Relaxed crystal structures

Cd2SiSeF6 (I-42d), relaxed in r2SCAN:
{"group": "I-42d", "cell": {"a": 7.714, "c": 10.32}, "sites": [["Se", "4a", 0, 0, 0], ["Si", "4b", 0, 0, 0.5], ["Cd", "8d", 0.1426, 0.25, 0.125], ["F", "16e", 0.3584, 0.3295, -0.0036], ["F", "8c", 0, 0, 0.6622]]}

CdSiI2F4 (I-4), relaxed in r2SCAN:
{"group": "I-4", "cell": {"a": 4.38, "c": 23.756}, "sites": [["Cd", "2a", 0, 0, 0], ["I", "4f", 0, 0.5, 0.0742], ["Si", "2d", 0, 0.5, 0.75], ["F", "8g", 0.2041, 0.708, 0.7879]]}

Cd3Si2I6F8 (P-3), relaxed in r2SCAN:
{"group": "P-3", "cell": {"a": 7.406, "c": 11.69}, "sites": [["Cd", "1a", 0, 0, 0], ["Cd", "2d", "1/3", "2/3", -0.0017], ["I", "6g", 0.3326, -0.0014, 0.147], ["Si", "2d", "1/3", "2/3", 0.4802], ["F", "2d", "1/3", "2/3", 0.6136], ["F", "6g", 0.1441, 0.6847, 0.4351]]}

Cd4Be3Si3O12Se (P-43n), relaxed in r2SCAN:
{"group": "P-43n", "cell": {"a": 8.518}, "sites": [["Cd", "8e", 0.1765, 0.1765, 0.1765], ["Be", "6d", 0.25, 0, 0.5], ["Si", "6c", 0.25, 0.5, 0], ["O", "24i", 0.1447, 0.145, 0.4318], ["Se", "2a", 0, 0, 0]]}

CaCd2Si2I6F8 (P-3), relaxed in r2SCAN:
{"group": "P-3", "cell": {"a": 7.528, "c": 11.747}, "sites": [["Ca", "1a", 0, 0, 0], ["Cd", "2d", "1/3", "2/3", -0.0017], ["I", "6g", 0.3449, -0.0014, 0.1484], ["Si", "2d", "1/3", "2/3", 0.4798], ["F", "2d", "1/3", "2/3", 0.6125], ["F", "6g", 0.1464, 0.6832, 0.435]]}
